Crystal record: As4Te2S (R-3m)

As4Te2S was derived from Sb4Te2S (R-3m; itself a constructed crystal) by replacing Sb by As.

Method
Structure relaxed by r2SCAN+D3(BJ) in a DFT program. Relaxed separately: rVV10 and the machine-learned potential PET-OMat-S+D3(BJ).

Computing times, on virtual CPUs of a shared AMD EPYC server
Method | k-points | One run
r2SCAN+D3(BJ) | 7×7×7 | 64 s on 1 CPU
rVV10 | 7×7×7 | 36 s on 1 CPU
r2SCAN+D3(BJ)-ATM | 7×7×7 | 46 s on 1 CPU
r2SCAN0 | 4×4×4 | 98 s on 2 CPUs
HSE06+D3(BJ) | 4×4×4 | 89 s on 2 CPUs
PET-OMat-S+D3(BJ) | n/a | under 1 s on 1 CPU
One run is the wall time to compute the 7-atom cell from scratch, at fixed geometry with those k-points, plus any analysis of its bands, orbitals and charges, which differs between methods. Semilocal runs correct the energies, forces and stresses of HSE06+D3(BJ) for a coarse k-mesh, and a single run's time leaves them out.

The formation energy's elemental references include the S8 molecule.

Structure
The crystal is trigonal (R-3m). Its primitive cell in POSCAR format:
As4Te2S
1.0
-3.8398 0 0
1.9199 -3.3253 0
1.9199 1.1084 13.4424
S As Te
1 4 2
Direct
0 0 0
0.3017 0.1508 0.4525
0.6983 0.8492 0.5475
0.5888 0.2944 0.8831
0.4112 0.7056 0.1169
0.8261 0.4131 0.2392
0.1739 0.5869 0.7608

Te has 3 As at 2.76 Å.

Properties
Property | Method and value
Formation energy (eV/atom) | r2SCAN+D3(BJ) gives −0.013, rVV10 gives −0.040, PET-OMat-S+D3(BJ) gives −0.042
Volume per atom (Å³) | r2SCAN+D3(BJ) gives 24.52, rVV10 gives 25.75, PET-OMat-S+D3(BJ) gives 23.24
Bulk modulus (GPa) | r2SCAN+D3(BJ) gives 36, rVV10 gives 41, PET-OMat-S+D3(BJ) gives 55
Shear modulus (GPa) | r2SCAN+D3(BJ) gives 24, rVV10 gives 24, PET-OMat-S+D3(BJ) gives 34
Highest TO phonon at Γ (cm⁻¹) | rVV10 gives 243, PET-OMat-S+D3(BJ) gives 242

It has no band gap in r2SCAN+D3(BJ).

Stability
At 0 K, rVV10 finds no imaginary vibration at the zone centre.